Relaxed surfaces of Ni3CoPd2 (C2/m)

Miller indices refer to the conventional cell with roughly a = 4.5 Å, b = 7.8 Å, c = 8.5 Å, beta = 100.2°. A slab's termination, or an adsorbate's site, needn't be the most stable one. Unless it was free, the lattice is the bulk crystal's, which may come from another functional.

A (001) slab (4 Co, 12 Ni and 8 Pd atoms, net moment 20 μB), relaxed in r2SCAN:
24
Lattice="4.5163 0 0 -2.2582 3.9038 0 0 0 28.7196" pbc="T T F"
Pd -0.017 1.302 7.109
Pd 2.241 2.602 7.109
Co 2.238 0 7.296
Ni 0.731 0 9.212
Ni 2.987 1.295 9.209
Ni 0.729 2.608 9.209
Ni 3.699 0 11.138
Ni 1.504 1.269 11.128
Ni -0.754 2.635 11.128
Pd 0.014 1.291 13.217
Pd 2.272 2.613 13.217
Co 2.258 0 13.252
Co 0.779 0 15.468
Pd 3.023 1.291 15.503
Pd 0.765 2.613 15.503
Ni 3.854 0 17.582
Ni 1.532 1.269 17.592
Ni -0.726 2.635 17.592
Ni 2.305 0 19.508
Ni 0.049 1.295 19.51
Ni 2.308 2.608 19.51
Co 0.799 0 21.424
Pd 3.054 1.302 21.61
Pd 0.796 2.602 21.61

A (001) slab with O added as an adsorbate (12 Co, 36 Ni, 1 O and 24 Pd atoms, net moment 60.1 μB), relaxed in r2SCAN with the first 36 atoms held:
73
Lattice="0 7.8076 0 -6.7745 3.9038 0 0 0 28.7196" pbc="T T F"
Pd -0.017 1.302 5.859
Pd -2.275 2.602 5.859
Pd -2.275 5.206 5.859
Pd -4.534 6.506 5.859
Pd -0.017 6.506 5.859
Pd -4.534 9.109 5.859
Co -4.536 3.904 6.046
Co -0.02 3.904 6.046
Co -2.278 7.808 6.046
Ni -1.529 1.295 7.959
Ni -3.787 2.608 7.959
Ni -6.043 3.904 7.962
Ni -1.527 3.904 7.962
Ni -3.787 5.199 7.959
Ni -6.045 6.512 7.959
Ni -1.529 6.512 7.959
Ni -3.785 7.808 7.962
Ni -6.045 9.103 7.959
Ni -0.754 2.635 9.878
Ni -3.076 3.904 9.888
Ni -5.27 5.173 9.878
Ni -0.754 5.173 9.878
Ni -3.012 6.539 9.878
Ni -5.334 7.808 9.888
Ni -0.818 7.808 9.888
Ni -3.012 9.077 9.878
Ni -5.27 10.442 9.878
Pd -2.244 2.613 11.967
Co -4.517 3.904 12.002
Co -0.001 3.904 12.002
Pd -6.761 5.194 11.967
Pd -2.244 5.194 11.967
Pd -4.503 6.517 11.967
Co -2.259 7.808 12.002
Pd -4.503 9.098 11.967
Pd -6.761 10.421 11.967
Co -6.005 3.904 14.223
Co -1.487 3.904 14.223
Pd -6.02 6.518 14.249
Co -3.745 7.808 14.222
Pd -6.02 9.098 14.249
Pd -1.501 1.289 14.252
Pd -3.759 2.614 14.262
Pd -3.759 5.194 14.262
Pd -1.501 6.518 14.252
Ni -0.741 2.631 16.346
Ni -2.921 3.904 16.329
Ni -5.266 5.173 16.338
Ni -0.741 5.177 16.346
Ni -2.993 6.544 16.346
Ni -5.192 7.808 16.322
Ni -0.691 7.808 16.337
Ni -2.993 9.072 16.346
Ni -5.266 10.442 16.338
Ni -4.504 3.904 18.236
Ni -4.492 6.512 18.237
Ni -6.744 7.808 18.244
Ni -4.492 9.103 18.237
Ni -2.218 2.592 18.26
Ni -6.744 5.179 18.262
Ni -2.218 5.216 18.26
Ni -2.227 7.808 18.273
Ni -6.744 10.436 18.262
Co -5.965 3.904 20.248
Co -1.495 3.904 20.165
Co -3.776 7.808 20.156
Pd -3.753 2.604 20.318
Pd -3.753 5.203 20.318
Pd -6.004 6.517 20.338
Pd -6.004 9.098 20.338
Pd -1.525 1.327 20.452
Pd -1.525 6.48 20.452
O -0.329 7.808 21.583

A (001) slab with O added as an adsorbate (12 Co, 36 Ni, 1 O and 24 Pd atoms, net moment 60.2 μB), relaxed in r2SCAN with the first 36 atoms held:
73
Lattice="0 7.8076 0 -6.7745 3.9038 0 0 0 28.7196" pbc="T T F"
Pd -0.017 1.302 5.859
Pd -2.275 2.602 5.859
Pd -2.275 5.206 5.859
Pd -4.534 6.506 5.859
Pd -0.017 6.506 5.859
Pd -4.534 9.109 5.859
Co -4.536 3.904 6.046
Co -0.02 3.904 6.046
Co -2.278 7.808 6.046
Ni -1.529 1.295 7.959
Ni -3.787 2.608 7.959
Ni -6.043 3.904 7.962
Ni -1.527 3.904 7.962
Ni -3.787 5.199 7.959
Ni -6.045 6.512 7.959
Ni -1.529 6.512 7.959
Ni -3.785 7.808 7.962
Ni -6.045 9.103 7.959
Ni -0.754 2.635 9.878
Ni -3.076 3.904 9.888
Ni -5.27 5.173 9.878
Ni -0.754 5.173 9.878
Ni -3.012 6.539 9.878
Ni -5.334 7.808 9.888
Ni -0.818 7.808 9.888
Ni -3.012 9.077 9.878
Ni -5.27 10.442 9.878
Pd -2.244 2.613 11.967
Co -4.517 3.904 12.002
Co -0.001 3.904 12.002
Pd -6.761 5.194 11.967
Pd -2.244 5.194 11.967
Pd -4.503 6.517 11.967
Co -2.259 7.808 12.002
Pd -4.503 9.098 11.967
Pd -6.761 10.421 11.967
Pd -3.744 2.615 14.249
Co -5.985 3.904 14.217
Co -1.467 3.904 14.222
Pd -3.744 5.193 14.249
Co -3.729 7.808 14.216
Pd -1.484 1.291 14.252
Pd -6 6.517 14.26
Pd -1.484 6.516 14.252
Pd -6 9.098 14.26
Ni -0.725 2.64 16.341
Ni -2.917 3.904 16.327
Ni -5.22 5.173 16.345
Ni -0.725 5.168 16.341
Ni -2.979 6.539 16.332
Ni -5.163 7.808 16.339
Ni -0.645 7.808 16.321
Ni -2.979 9.076 16.332
Ni -5.22 10.442 16.345
Ni -6.698 5.182 18.243
Ni -6.712 7.808 18.238
Ni -2.196 7.808 18.226
Ni -6.698 10.433 18.243
Ni -2.227 2.606 18.251
Ni -4.468 3.904 18.265
Ni -2.227 5.201 18.251
Ni -4.435 6.505 18.264
Ni -4.435 9.11 18.264
Co -1.429 3.904 20.147
Co -6.033 3.904 20.248
Co -3.698 7.808 20.169
Pd -1.462 1.301 20.31
Pd -5.973 6.515 20.33
Pd -1.462 6.507 20.31
Pd -5.973 9.1 20.33
Pd -3.678 2.586 20.459
Pd -3.678 5.221 20.459
O -4.911 3.904 21.59
